Relaxed point defects in La2CuInS5 (Pnma)

Each is one defect in a periodic cell, named by the atoms that it adds and removes. Nearby atoms may have rearranged, and its site needn't be the most stable one. Unless it was free, the lattice is the bulk crystal's, which may come from another functional.

Cu in place of one In atom (Cu13In11La24S60, charge -2), loosely relaxed in r2SCAN:
108
Lattice="11.6047 0 0 0 11.8881 0 0 0 16.9151" pbc="T T T"
Cu 10.606 4.941 0.029
Cu 10.604 8.925 0.029
S 7.099 0.991 0.612
S 7.167 4.984 0.663
S 7.166 8.884 0.663
S 10.403 2.966 1.231
S 10.451 6.935 1.237
S 10.403 10.903 1.227
La 4.194 0.985 1.291
La 4.26 4.968 1.542
La 4.259 8.907 1.54
S 2.124 2.977 1.962
S 2.121 6.936 1.962
S 2.123 10.891 1.961
In 8.063 2.98 2.346
In 8.08 6.936 2.343
In 8.065 10.888 2.343
La 0.24 0.985 2.987
La 0.238 4.952 3.004
La 0.237 8.928 3.004
S 5.648 2.957 3.246
S 5.652 10.914 3.248
S 5.668 6.937 3.295
S 8.806 0.989 3.835
S 8.82 4.957 3.86
S 8.821 8.912 3.859
S 2.99 0.991 4.636
S 3.003 4.948 4.634
S 3.003 8.92 4.632
S 11.451 2.969 5.165
S 11.462 6.938 5.169
S 11.449 10.9 5.17
La 6.013 0.992 5.385
La 6.034 4.949 5.415
La 6.034 8.923 5.415
In 2.246 2.961 6.123
In 2.259 6.936 6.114
In 2.246 10.906 6.121
S 7.902 2.964 6.512
S 7.908 6.935 6.512
S 7.901 10.905 6.512
La 10.023 0.99 6.883
La 10.023 4.953 6.879
La 10.022 8.918 6.878
S 4.63 2.972 7.211
S 4.635 6.935 7.209
S 4.63 10.898 7.212
S 1.295 0.989 7.83
S 1.303 4.957 7.818
S 1.303 8.917 7.82
Cu 4.818 0.99 8.406
Cu 4.815 4.955 8.413
Cu 4.814 8.915 8.413
Cu 6.793 2.97 8.495
Cu 6.809 6.935 8.492
Cu 6.792 10.9 8.495
S 10.285 2.974 9.092
S 10.283 6.933 9.089
S 10.285 10.891 9.094
S 6.971 0.991 9.696
S 6.975 4.951 9.69
S 6.975 8.919 9.691
La 1.567 6.932 10.045
La 1.575 2.981 10.061
La 1.575 10.887 10.067
S 3.686 0.99 10.361
S 3.691 4.969 10.375
S 3.691 8.9 10.375
In 9.324 0.992 10.827
In 9.334 4.951 10.818
In 9.333 8.919 10.819
La 5.538 2.955 11.52
La 5.559 6.933 11.468
La 5.538 10.916 11.52
S 0.123 0.989 11.736
S 0.125 4.957 11.748
S 0.126 8.907 11.74
S 8.586 2.98 12.292
S 8.581 6.935 12.295
S 8.584 10.892 12.293
S 2.733 2.979 13.008
S 2.733 10.891 13.009
S 2.789 6.936 13.091
Cu 3.665 0.988 13.541
S 5.937 0.992 13.625
S 5.955 4.965 13.608
S 5.953 8.903 13.605
La 11.424 2.941 13.943
La 11.372 6.938 13.912
La 11.422 10.919 13.943
In 3.539 4.885 14.545
In 3.539 8.984 14.546
S 9.471 0.99 14.966
S 9.494 4.951 14.965
S 9.49 8.92 14.966
La 7.347 2.963 15.323
La 7.378 6.938 15.344
La 7.345 10.906 15.327
S 1.203 0.99 15.709
S 1.175 4.961 15.697
S 1.176 8.909 15.698
S 4.528 3.121 16.29
S 4.502 6.933 16.26
S 4.527 10.747 16.288
Cu 10.747 0.99 16.865
Cu 1.102 2.966 16.869
Cu 1.026 6.936 16.897
Cu 1.097 10.905 16.87

Cu in place of one In atom (Cu13In11La24S60, charge -1, atomic moments summing to 0.8 μB), loosely relaxed in r2SCAN:
108
Lattice="11.6047 0 0 0 11.8881 0 0 0 16.9151" pbc="T T T"
Cu 10.608 4.95 0.022
Cu 10.601 8.92 0.022
S 7.107 0.991 0.603
S 7.166 4.978 0.658
S 7.169 8.891 0.659
S 10.442 2.96 1.209
S 10.447 6.937 1.23
S 10.44 10.91 1.209
La 4.217 0.989 1.345
La 4.262 4.965 1.574
La 4.264 8.904 1.574
S 2.13 2.967 1.95
S 2.127 6.935 1.952
S 2.131 10.899 1.952
In 8.074 2.983 2.334
In 8.091 6.935 2.349
In 8.073 10.887 2.335
La 0.25 0.988 2.999
La 0.244 4.955 3
La 0.245 8.917 3
S 5.66 2.961 3.253
S 5.686 6.934 3.3
S 5.658 10.911 3.254
S 8.816 0.992 3.818
S 8.834 8.919 3.849
S 8.831 4.95 3.852
S 2.997 0.989 4.627
S 3.013 4.948 4.624
S 3.016 8.92 4.627
S 11.458 2.97 5.16
S 11.462 6.936 5.167
S 11.455 10.901 5.162
La 6.017 0.991 5.394
La 6.039 4.948 5.424
La 6.04 8.922 5.423
In 2.254 2.963 6.107
In 2.261 6.933 6.104
In 2.255 10.906 6.107
S 7.906 2.963 6.503
S 7.915 6.936 6.499
S 7.909 10.903 6.503
La 10.026 0.993 6.883
La 10.024 4.946 6.878
La 10.028 8.918 6.877
S 4.625 2.974 7.213
S 4.633 6.938 7.204
S 4.627 10.897 7.213
S 1.299 0.994 7.832
S 1.305 4.954 7.814
S 1.307 8.917 7.814
Cu 4.807 0.992 8.411
Cu 4.81 4.957 8.408
Cu 4.81 8.915 8.412
Cu 6.8 2.972 8.485
Cu 6.815 6.935 8.479
Cu 6.804 10.895 8.485
S 10.285 2.971 9.097
S 10.287 6.935 9.085
S 10.287 10.892 9.09
S 6.965 0.989 9.681
S 6.974 4.953 9.679
S 6.975 8.915 9.682
La 1.573 2.984 10.04
La 1.569 6.934 10.029
La 1.573 10.886 10.035
S 3.673 0.99 10.378
S 3.689 4.97 10.372
S 3.688 8.902 10.376
In 9.331 0.989 10.813
In 9.337 4.95 10.811
In 9.338 8.923 10.811
La 5.531 2.959 11.5
La 5.558 6.935 11.469
La 5.534 10.909 11.5
S 0.139 0.987 11.738
S 0.138 4.96 11.74
S 0.139 8.909 11.74
S 8.571 2.966 12.29
S 8.599 6.937 12.289
S 8.569 10.905 12.293
S 2.773 3.029 13.05
S 2.775 10.837 13.049
S 2.804 6.937 13.111
S 5.744 0.989 13.638
S 5.971 4.977 13.604
S 5.971 8.892 13.606
Cu 3.379 0.99 13.788
La 11.402 2.963 13.914
La 11.382 6.936 13.909
La 11.401 10.902 13.918
In 3.574 4.93 14.605
In 3.575 8.938 14.607
S 9.465 0.991 14.942
S 9.493 4.941 14.959
S 9.491 8.932 14.957
La 7.318 2.973 15.318
La 7.403 6.936 15.335
La 7.318 10.9 15.319
S 1.215 0.989 15.65
S 1.175 4.963 15.693
S 1.176 8.907 15.693
S 4.521 3.116 16.315
S 4.515 6.935 16.266
S 4.523 10.751 16.318
Cu 10.718 0.99 16.849
Cu 1.092 2.959 16.86
Cu 1.016 6.937 16.896
Cu 1.097 10.911 16.861

In in place of one S atom (Cu12In13La24S59, charge +1), loosely relaxed in r2SCAN:
108
Lattice="11.6047 0 0 0 11.8881 0 0 0 16.9151" pbc="T T T"
Cu 0.756 3.381 0.118
Cu 10.413 5.031 0.06
Cu 10.426 8.833 0.057
Cu 0.76 10.484 0.118
S 7.219 0.988 0.615
S 7.192 5.011 0.695
S 7.186 8.861 0.692
S 10.347 2.957 1.211
S 10.351 10.903 1.208
S 10.442 6.932 1.284
La 4.424 0.99 1.44
La 4.277 4.972 1.575
La 4.276 8.894 1.571
S 2.132 2.875 1.812
S 2.135 10.992 1.813
S 2.109 6.935 1.92
In 8.045 3.009 2.418
In 8.064 6.937 2.39
In 8.047 10.856 2.415
La 0.195 0.989 3.007
La 0.24 4.963 3.032
La 0.241 8.909 3.032
S 5.65 2.966 3.296
S 5.659 6.937 3.327
S 5.651 10.905 3.292
S 8.815 0.989 3.842
S 8.84 4.967 3.889
S 8.842 8.902 3.892
S 2.999 0.991 4.584
S 2.988 4.927 4.563
S 2.988 8.941 4.565
S 11.45 2.968 5.143
S 11.453 10.901 5.147
S 11.458 6.937 5.157
La 6.009 0.988 5.46
La 6.024 4.951 5.463
La 6.024 8.921 5.463
In 2.253 2.956 6.081
In 2.257 6.933 6.061
In 2.256 10.913 6.082
S 7.896 2.966 6.514
S 7.893 6.935 6.524
S 7.897 10.902 6.516
La 10.013 0.991 6.872
La 10.019 4.952 6.873
La 10.017 8.921 6.875
S 4.601 2.971 7.234
S 4.59 6.935 7.224
S 4.602 10.899 7.236
S 1.301 0.992 7.792
S 1.312 4.95 7.777
S 1.311 8.924 7.773
Cu 4.773 0.991 8.44
Cu 4.762 4.955 8.429
Cu 4.763 8.914 8.429
Cu 6.788 2.965 8.49
Cu 6.783 6.935 8.493
Cu 6.788 10.905 8.491
S 10.287 2.966 9.084
S 10.292 6.933 9.072
S 10.288 10.9 9.085
S 6.97 0.991 9.693
S 6.957 4.95 9.677
S 6.957 8.92 9.677
La 1.583 2.965 9.982
La 1.594 6.937 9.969
La 1.583 10.899 9.982
S 3.682 0.99 10.421
S 3.676 4.942 10.411
S 3.676 8.927 10.411
In 9.349 0.99 10.783
In 9.33 4.957 10.766
In 9.332 8.913 10.765
La 5.566 2.97 11.478
La 5.558 6.936 11.467
La 5.564 10.895 11.475
S 0.16 0.989 11.741
S 0.149 4.959 11.679
S 0.149 8.905 11.68
S 8.607 2.975 12.281
S 8.599 6.936 12.261
S 8.604 10.894 12.283
S 2.747 2.974 13.113
S 2.808 6.932 13.069
S 2.747 10.892 13.113
S 5.971 4.956 13.603
S 5.971 8.913 13.603
S 5.983 0.988 13.653
La 11.324 3.041 13.797
La 11.36 6.934 13.814
La 11.318 10.822 13.795
In 3.629 0.985 14.544
In 3.578 4.952 14.562
In 3.578 8.911 14.56
S 9.582 0.991 14.922
S 9.493 4.98 14.929
S 9.49 8.887 14.931
La 7.362 6.935 15.337
La 7.421 2.999 15.365
La 7.42 10.871 15.364
S 1.18 5.002 15.606
S 1.177 8.863 15.602
S 4.669 3.157 16.329
S 4.501 6.934 16.262
S 4.667 10.713 16.324
In 1.626 0.992 16.419
Cu 10.749 0.986 16.857
Cu 0.973 6.933 16.865

In in place of one S atom (Cu12In13La24S59, charge +3), loosely relaxed in r2SCAN:
108
Lattice="11.6047 0 0 0 11.8881 0 0 0 16.9151" pbc="T T T"
Cu 10.618 4.989 0.029
Cu 1.058 6.939 0.041
Cu 10.618 8.876 0.025
Cu 1.066 2.963 0.059
S 7.155 0.992 0.591
S 7.091 4.962 0.64
S 7.109 8.955 0.645
La 4.303 1.051 1.207
S 10.41 2.991 1.187
S 10.453 10.889 1.177
S 10.436 6.938 1.251
La 4.229 8.911 1.459
La 4.194 4.962 1.553
S 2.13 6.967 2.031
S 2.131 10.978 1.963
S 2.146 2.874 2.061
In 8.008 3.021 2.304
In 8.051 6.929 2.335
In 8.085 10.889 2.259
La 0.042 1.019 2.942
La 0.24 4.954 3.027
La 0.199 8.925 3.04
S 5.583 10.954 3.246
S 5.585 2.914 3.259
S 5.623 6.963 3.252
S 8.769 0.993 3.787
S 8.809 4.945 3.83
S 8.773 8.948 3.814
In 3.221 11.772 4.211
S 2.983 4.951 4.636
S 2.953 9.039 4.698
S 11.521 2.924 5.19
S 11.464 6.956 5.196
S 11.504 10.925 5.204
La 6.219 1.026 5.437
La 6.022 4.96 5.377
La 6.035 8.919 5.41
In 2.238 6.894 6.159
In 2.186 3.185 6.326
S 7.953 2.992 6.491
S 7.902 6.933 6.457
S 7.934 10.899 6.485
In 2.051 10.671 6.634
La 10.015 4.97 6.913
La 9.971 8.911 6.927
La 10.065 0.979 6.957
S 4.61 2.929 7.135
S 4.607 6.945 7.189
S 4.607 10.924 7.173
S 1.357 0.996 7.818
S 1.272 4.988 7.885
S 1.201 8.805 7.974
Cu 4.82 0.993 8.413
Cu 4.827 4.942 8.396
Cu 6.84 6.936 8.444
Cu 4.83 8.913 8.415
Cu 6.806 10.898 8.436
Cu 6.846 2.968 8.455
S 10.316 2.962 9.113
S 10.28 6.918 9.132
S 10.317 10.902 9.129
S 6.987 0.989 9.634
S 6.98 4.951 9.622
S 6.995 8.92 9.625
La 1.582 2.963 10.142
La 1.59 6.903 10.191
La 1.568 10.903 10.21
S 3.704 0.988 10.392
S 3.709 4.942 10.374
S 3.698 8.922 10.378
In 9.337 0.995 10.822
In 9.338 4.965 10.821
In 9.334 8.906 10.832
La 5.593 2.977 11.436
La 5.603 6.937 11.433
La 5.592 10.895 11.434
S 0.126 1 11.799
S 0.124 4.943 11.807
S 0.122 8.906 11.8
S 8.577 2.984 12.286
S 8.569 6.934 12.299
S 8.576 10.898 12.292
S 2.764 2.998 13.04
S 2.755 10.875 13.043
S 2.764 6.938 13.062
S 5.932 1.001 13.594
S 5.948 4.966 13.592
S 5.944 8.912 13.592
La 11.372 10.897 13.938
La 11.392 2.979 13.958
La 11.386 6.939 13.969
In 3.512 0.993 14.427
In 3.543 4.975 14.518
In 3.547 8.901 14.522
S 9.502 0.998 14.932
S 9.502 4.969 14.976
S 9.498 8.917 14.977
La 7.395 2.99 15.284
La 7.372 6.944 15.312
La 7.381 10.908 15.273
S 1.24 1.011 15.727
S 1.23 4.95 15.767
S 1.231 8.924 15.755
S 4.501 3.05 16.181
S 4.492 10.872 16.18
S 4.493 6.94 16.252
Cu 10.573 1.006 16.907
Cu 0.999 10.929 16.878

In in place of one S atom (Cu12In13La24S59, charge -1), relaxed in r2SCAN:
108
Lattice="11.6047 0 0 0 11.8881 0 0 0 16.9151" pbc="T T T"
Cu 10.582 0.994 0.011
Cu 10.609 4.994 0.025
Cu 10.614 8.894 0.028
Cu 1.051 2.962 0.056
Cu 1.061 10.933 0.082
S 7.147 0.99 0.568
S 7.082 4.954 0.579
S 7.086 8.906 0.586
S 10.407 2.991 1.176
S 10.424 6.942 1.235
S 10.425 10.886 1.188
La 4.331 0.989 1.45
La 4.194 4.943 1.604
La 4.195 8.922 1.608
S 2.082 6.938 1.924
S 2.109 2.868 2.075
S 2.122 11.032 2.126
In 8.031 3.035 2.29
In 8.033 6.928 2.311
In 8.045 10.821 2.295
La 11.586 1.011 3.009
La 0.219 4.953 3.04
La 0.222 8.927 3.057
S 5.668 2.958 3.256
S 5.65 6.935 3.25
S 5.685 10.896 3.26
S 8.742 0.989 3.747
S 8.795 4.98 3.794
S 8.804 8.877 3.799
S 3.033 4.996 4.539
In 3.167 0.886 4.563
S 3.042 8.802 4.557
S 11.23 3.002 5.125
S 11.259 10.891 5.135
S 11.46 6.935 5.177
La 6.305 0.987 5.438
La 6.034 4.932 5.421
La 6.031 8.922 5.432
In 2.301 6.891 6.049
In 2.123 3.008 6.065
In 2.152 10.754 6.149
S 7.998 3.006 6.522
S 7.926 6.931 6.494
S 8.002 10.86 6.518
La 10.036 4.957 6.91
La 10.033 8.912 6.898
La 10.07 0.988 6.992
S 4.706 2.94 7.172
S 4.644 6.921 7.231
S 4.738 10.9 7.21
S 1.333 4.944 7.779
S 1.323 8.902 7.806
S 1.192 0.986 8.017
Cu 4.79 0.992 8.409
Cu 6.766 2.976 8.428
Cu 4.807 4.919 8.402
Cu 4.822 8.913 8.417
Cu 6.781 10.887 8.436
Cu 6.836 6.931 8.475
S 10.31 6.932 9.13
S 10.281 3.016 9.175
S 10.283 10.849 9.173
S 7.035 0.989 9.664
S 7.009 4.95 9.68
S 7.018 8.909 9.681
La 1.562 2.953 10.045
La 1.581 6.919 10.033
La 1.56 10.905 10.063
S 3.716 0.984 10.399
S 3.701 4.947 10.381
S 3.7 8.904 10.384
In 9.349 4.948 10.827
In 9.353 8.907 10.83
In 9.335 0.985 10.857
La 5.585 2.963 11.425
La 5.587 6.927 11.44
La 5.589 10.893 11.425
S 0.135 0.986 11.79
S 0.154 4.955 11.781
S 0.157 8.898 11.776
S 8.583 2.977 12.338
S 8.593 6.926 12.322
S 8.582 10.884 12.336
S 2.78 2.975 13.069
S 2.778 6.931 13.075
S 2.779 10.884 13.071
S 5.931 0.985 13.602
S 5.938 4.946 13.596
S 5.938 8.908 13.601
La 11.387 2.967 13.927
La 11.388 6.935 13.919
La 11.388 10.889 13.932
In 3.53 0.987 14.529
In 3.549 4.96 14.565
In 3.547 8.9 14.57
S 9.504 0.983 14.947
S 9.505 4.954 14.968
S 9.501 8.909 14.974
La 7.375 2.968 15.294
La 7.367 6.927 15.302
La 7.369 10.894 15.297
S 1.203 0.993 15.731
S 1.198 4.93 15.724
S 1.204 8.95 15.744
S 4.472 2.998 16.238
S 4.47 10.87 16.243
S 4.48 6.935 16.266
Cu 0.984 6.933 16.872

In in place of one S atom (Cu12In13La24S59, charge -3), loosely relaxed in r2SCAN:
108
Lattice="11.6047 0 0 0 11.8881 0 0 0 16.9151" pbc="T T T"
Cu 10.566 0.983 0.042
Cu 0.998 2.992 0.035
Cu 10.607 4.953 0.039
Cu 10.605 8.911 0.038
Cu 1 10.899 0.026
S 7.09 0.984 0.658
S 7.09 4.951 0.665
S 7.084 8.926 0.669
S 10.403 2.97 1.237
S 10.397 10.889 1.247
S 10.399 6.932 1.253
La 4.22 0.983 1.585
La 4.212 4.952 1.583
La 4.211 8.924 1.572
S 2.105 2.97 1.994
S 2.092 6.937 1.968
S 2.1 10.898 1.989
In 8.043 2.955 2.341
In 8.041 10.906 2.345
In 8.052 6.924 2.357
La 0.204 0.986 3.029
La 0.21 4.946 3.011
La 0.214 8.919 3.009
S 5.652 2.967 3.298
S 5.655 6.936 3.292
S 5.654 10.894 3.307
S 8.807 0.984 3.84
S 8.804 4.937 3.84
S 8.799 8.916 3.838
S 3.057 0.991 4.582
S 3.057 4.96 4.583
S 3.053 8.911 4.578
S 11.486 6.925 5.106
S 11.475 2.961 5.167
S 11.479 10.899 5.164
La 6.068 4.945 5.44
La 6.056 8.908 5.446
La 6.071 0.985 5.453
In 2.3 2.976 6.051
In 2.304 6.937 6.08
In 2.3 10.894 6.058
S 7.948 2.967 6.494
S 7.939 6.925 6.484
S 7.941 10.891 6.485
La 10.073 8.886 6.849
La 10.083 4.966 6.883
La 10.054 0.983 7.032
S 4.636 2.969 7.243
S 4.676 6.93 7.206
S 4.639 10.901 7.242
S 1.375 0.98 7.72
S 1.388 5.035 7.716
S 1.39 8.824 7.72
Cu 4.859 4.954 8.431
Cu 4.85 8.912 8.427
Cu 4.978 0.992 8.492
Cu 6.949 2.963 8.511
Cu 6.842 6.927 8.466
Cu 6.928 10.903 8.5
S 10.391 3.077 9.029
S 10.367 10.722 8.995
S 10.326 6.922 9.078
S 7.099 0.984 9.684
S 7.03 4.952 9.667
S 7.023 8.906 9.658
La 1.713 3.041 9.837
La 1.694 10.834 9.845
La 1.559 6.933 10.076
S 3.763 0.995 10.406
S 3.763 5.008 10.412
S 3.756 8.88 10.414
In 9.406 4.906 10.808
In 9.407 8.918 10.78
In 9.369 0.923 11.165
La 5.602 2.975 11.479
La 5.631 6.937 11.477
La 5.606 10.902 11.461
S 0.179 8.938 11.747
In 0.466 1.03 11.768
S 0.176 4.944 11.75
S 8.625 6.932 12.259
S 8.449 3.082 12.387
S 8.413 10.722 12.394
S 2.771 3.005 13.109
S 2.738 6.949 13.068
S 2.676 10.952 13.092
S 5.897 0.989 13.644
S 5.93 4.985 13.652
S 5.893 8.894 13.65
La 11.368 6.941 13.853
La 11.349 3.031 14.012
La 11.324 10.863 13.982
In 3.479 8.955 14.519
In 3.479 1.021 14.569
In 3.523 4.984 14.564
S 9.444 0.996 14.993
S 9.445 5.01 15.014
S 9.439 8.874 15.021
La 7.356 2.989 15.33
La 7.342 10.891 15.333
La 7.328 6.943 15.372
S 1.16 8.923 15.731
S 1.158 1.004 15.779
S 1.181 4.981 15.75
S 4.489 2.967 16.321
S 4.469 6.932 16.319
S 4.472 10.918 16.296
Cu 0.975 6.965 16.912

In in place of one S atom (Cu12In13La24S59, charge +2, atomic moments summing to 0.6 μB), loosely relaxed in r2SCAN:
108
Lattice="11.6047 0 0 0 11.8881 0 0 0 16.9151" pbc="T T T"
Cu 10.614 4.973 0.03
Cu 1.033 6.933 0.009
Cu 10.619 8.866 0.024
Cu 1.062 2.963 0.058
S 7.163 0.984 0.592
S 7.095 4.955 0.629
S 7.102 8.932 0.631
S 10.408 2.978 1.183
S 10.433 6.926 1.248
S 10.447 10.875 1.178
La 4.32 1.027 1.28
La 4.224 8.9 1.527
La 4.2 4.939 1.553
S 2.115 6.927 1.99
S 2.126 10.99 2.02
S 2.136 2.865 2.062
In 8.016 3.017 2.3
In 8.053 6.92 2.334
In 8.076 10.861 2.278
La 0.014 1.011 2.943
La 0.241 4.933 3.025
La 0.212 8.904 3.05
S 5.612 2.924 3.264
S 5.638 6.931 3.251
S 5.62 10.934 3.256
S 8.766 0.997 3.785
S 8.823 4.939 3.828
S 8.788 8.916 3.814
In 3.221 0.107 4.26
S 2.99 4.929 4.638
S 3.001 8.942 4.6
S 11.523 2.911 5.197
S 11.473 6.934 5.195
S 11.376 10.906 5.165
La 6.246 1.014 5.434
La 6.033 4.958 5.387
La 6.021 8.914 5.412
In 2.28 6.94 6.089
In 2.176 3.195 6.355
S 7.953 3 6.506
S 7.911 6.929 6.472
In 2.036 10.755 6.484
S 7.951 10.886 6.49
La 10.024 4.973 6.911
La 9.995 8.915 6.907
La 10.052 0.979 6.959
S 4.611 2.926 7.137
S 4.617 6.934 7.204
S 4.65 10.922 7.168
S 1.321 1.043 7.856
S 1.277 5.011 7.887
S 1.257 8.866 7.901
Cu 4.814 0.993 8.408
Cu 4.827 4.934 8.405
Cu 4.822 8.915 8.411
Cu 6.773 10.898 8.419
Cu 6.84 2.97 8.47
Cu 6.841 6.94 8.458
S 10.297 2.989 9.13
S 10.291 6.929 9.13
S 10.318 10.906 9.132
S 6.996 0.989 9.645
S 6.973 4.955 9.641
S 6.999 8.924 9.638
La 1.571 2.98 10.14
La 1.589 6.936 10.15
La 1.577 10.917 10.158
S 3.706 0.999 10.389
S 3.7 4.953 10.379
S 3.7 8.93 10.378
In 9.333 0.999 10.831
In 9.34 4.958 10.821
In 9.335 8.908 10.824
La 5.586 2.98 11.446
La 5.592 6.943 11.441
La 5.589 10.9 11.432
S 0.127 0.997 11.795
S 0.132 4.964 11.799
S 0.129 8.918 11.783
S 8.574 2.985 12.303
S 8.573 6.931 12.298
S 8.579 10.896 12.296
S 2.759 10.884 13.048
S 2.768 2.991 13.052
S 2.765 6.942 13.063
S 5.932 0.994 13.598
S 5.942 4.964 13.597
S 5.943 8.914 13.596
La 11.372 10.891 13.94
La 11.385 2.983 13.951
La 11.381 6.945 13.955
In 3.519 0.99 14.468
In 3.542 4.974 14.532
In 3.548 8.905 14.535
S 9.498 0.993 14.933
S 9.499 4.966 14.977
S 9.495 8.914 14.976
La 7.385 2.982 15.294
La 7.368 6.939 15.315
La 7.376 10.899 15.286
S 1.223 1.005 15.726
S 1.216 4.941 15.748
S 1.224 8.929 15.752
S 4.491 3.028 16.199
S 4.481 10.864 16.201
S 4.486 6.937 16.261
Cu 10.573 0.993 16.907
Cu 1.016 10.925 16.906

In in place of one S atom (Cu12In13La24S59, charge -2, atomic moments summing to 0.5 μB), loosely relaxed in r2SCAN:
108
Lattice="11.6047 0 0 0 11.8881 0 0 0 16.9151" pbc="T T T"
Cu 10.569 0.991 0.039
Cu 0.993 2.975 0.029
Cu 10.596 4.955 0.041
Cu 0.993 6.935 0.005
Cu 10.6 8.913 0.044
Cu 1.005 10.892 0.032
S 7.092 0.988 0.649
S 7.092 4.953 0.662
S 7.094 8.913 0.668
S 10.406 2.976 1.237
S 10.406 10.896 1.241
S 10.414 6.934 1.251
La 4.221 0.988 1.584
La 4.214 4.95 1.581
La 4.216 8.918 1.582
S 2.104 2.971 1.988
S 2.103 6.936 1.976
S 2.107 10.899 1.992
In 8.042 2.962 2.339
In 8.043 10.908 2.344
In 8.055 6.936 2.353
La 0.204 0.993 3.028
La 0.216 4.955 3.01
La 0.217 8.922 3.011
S 5.657 2.973 3.297
S 5.661 6.936 3.293
S 5.657 10.898 3.303
S 8.807 0.993 3.83
S 8.804 4.945 3.832
S 8.803 8.923 3.837
S 3.063 0.993 4.573
S 3.06 4.962 4.576
S 3.059 8.908 4.574
S 11.484 6.937 5.115
S 11.472 2.969 5.165
S 11.474 10.904 5.167
La 6.064 4.953 5.445
La 6.062 8.919 5.446
La 6.068 0.994 5.451
In 2.303 2.978 6.035
In 2.303 10.895 6.033
In 2.306 6.936 6.08
S 7.947 2.971 6.493
S 7.945 6.939 6.489
S 7.947 10.903 6.494
La 10.076 4.978 6.872
La 10.076 8.902 6.873
La 10.057 0.996 7.039
S 4.628 2.97 7.245
S 4.679 6.934 7.205
S 4.629 10.9 7.248
S 1.38 0.992 7.705
S 1.382 5.045 7.72
S 1.387 8.834 7.722
Cu 4.848 4.957 8.431
Cu 4.848 8.912 8.428
Cu 4.95 0.992 8.485
Cu 6.941 2.963 8.508
Cu 6.845 6.935 8.471
Cu 6.927 10.903 8.504
S 10.385 3.112 9.021
S 10.383 10.754 9.025
S 10.327 6.933 9.093
S 7.075 0.989 9.681
S 7.023 4.955 9.663
S 7.024 8.912 9.669
La 1.725 3.04 9.812
La 1.721 10.841 9.813
La 1.566 6.93 10.075
S 3.753 0.987 10.411
S 3.753 5.004 10.415
S 3.753 8.867 10.412
In 9.401 4.933 10.795
In 9.406 8.94 10.799
In 9.319 0.997 11.151
La 5.593 2.975 11.477
La 5.637 6.928 11.471
La 5.599 10.89 11.48
In 0.419 0.975 11.727
S 0.175 4.928 11.752
S 0.182 8.939 11.755
S 8.628 6.935 12.269
S 8.422 3.118 12.394
S 8.426 10.758 12.391
S 2.746 2.958 13.106
S 2.741 6.935 13.081
S 2.754 10.907 13.119
S 5.91 0.989 13.648
S 5.894 4.981 13.662
S 5.907 8.873 13.656
La 11.364 6.932 13.873
La 11.332 3.003 14.001
La 11.339 10.856 14.017
In 3.495 0.993 14.572
In 3.497 4.952 14.554
In 3.506 8.912 14.558
S 9.446 0.992 14.992
S 9.453 4.992 15.01
S 9.452 8.874 15.016
La 7.345 2.99 15.329
La 7.348 10.881 15.328
La 7.335 6.935 15.368
S 1.165 4.962 15.736
S 1.167 8.902 15.741
S 1.161 0.988 15.767
S 4.474 2.965 16.301
S 4.462 6.932 16.304
S 4.476 10.902 16.304

In in place of one La atom (Cu12In13La23S60, charge -2), loosely relaxed in r2SCAN:
108
Lattice="11.6047 0 0 0 11.8881 0 0 0 16.9151" pbc="T T T"
Cu 10.622 0.985 0.045
S 7.108 4.98 0.622
S 7.105 8.89 0.625
S 7.088 0.991 0.654
S 10.363 3.037 1.133
S 10.36 10.829 1.124
S 10.419 6.935 1.228
La 4.142 0.995 1.6
La 4.225 4.965 1.561
La 4.224 8.901 1.562
S 2.165 3.06 1.904
S 2.082 6.936 1.945
S 2.167 10.813 1.905
In 8.064 6.937 2.343
In 8.099 2.955 2.373
In 8.098 10.923 2.374
In 0.214 0.992 3.032
La 0.213 4.87 2.992
La 0.213 9.002 2.99
S 5.658 2.991 3.264
S 5.666 6.936 3.301
S 5.656 10.886 3.259
S 8.8 4.962 3.844
S 8.801 8.91 3.842
S 8.701 0.994 3.906
S 3.12 0.991 4.647
S 3.022 4.965 4.64
S 3.021 8.905 4.643
S 11.462 6.937 5.155
S 11.446 3.04 5.266
S 11.441 10.831 5.269
La 6.05 0.993 5.427
La 6.033 4.941 5.438
La 6.034 8.938 5.436
In 2.252 2.958 6.061
In 2.24 6.936 6.114
In 2.252 10.917 6.062
S 7.91 2.986 6.536
S 7.896 6.937 6.522
S 7.913 10.885 6.539
La 10.04 0.993 6.819
La 10.033 4.959 6.9
La 10.032 8.906 6.9
S 4.61 2.979 7.24
S 4.622 6.936 7.236
S 4.61 10.894 7.242
S 1.317 0.992 7.821
S 1.322 4.976 7.856
S 1.32 8.894 7.856
Cu 4.788 0.992 8.43
Cu 4.79 4.955 8.43
Cu 4.791 8.917 8.431
Cu 6.783 2.973 8.497
Cu 6.791 6.935 8.5
Cu 6.783 10.898 8.5
S 10.296 2.958 9.108
S 10.291 6.932 9.123
S 10.293 10.91 9.107
S 6.977 0.992 9.695
S 6.978 4.951 9.699
S 6.978 8.918 9.701
La 1.586 2.975 10.013
La 1.584 6.936 10.041
La 1.584 10.892 10.015
S 3.694 0.991 10.413
S 3.704 4.949 10.42
S 3.708 8.922 10.422
In 9.356 0.993 10.792
In 9.35 4.944 10.804
In 9.351 8.925 10.804
La 5.58 2.962 11.491
La 5.579 6.93 11.487
La 5.582 10.912 11.493
S 0.16 0.992 11.744
S 0.153 4.938 11.74
S 0.15 8.927 11.752
S 8.602 2.969 12.293
S 8.595 6.936 12.276
S 8.605 10.903 12.291
S 2.799 2.968 13.069
S 2.809 6.935 13.061
S 2.8 10.904 13.073
S 5.971 0.992 13.641
S 5.957 4.944 13.628
S 5.955 8.923 13.621
La 11.384 2.97 13.914
La 11.387 6.921 13.889
La 11.387 10.908 13.915
In 3.561 0.993 14.586
In 3.543 4.946 14.568
In 3.545 8.922 14.568
S 9.481 4.975 14.905
S 9.487 8.895 14.894
S 9.504 0.992 14.959
La 7.373 6.939 15.342
La 7.407 2.971 15.385
La 7.405 10.895 15.382
S 1.192 0.994 15.697
S 1.167 4.954 15.672
S 1.164 8.92 15.672
S 4.513 2.974 16.247
S 4.474 6.934 16.238
S 4.509 10.897 16.246
Cu 1.003 2.983 16.891
Cu 10.535 5.001 16.902
Cu 0.989 6.935 16.874
Cu 10.547 8.865 16.888
Cu 1.006 10.896 16.889
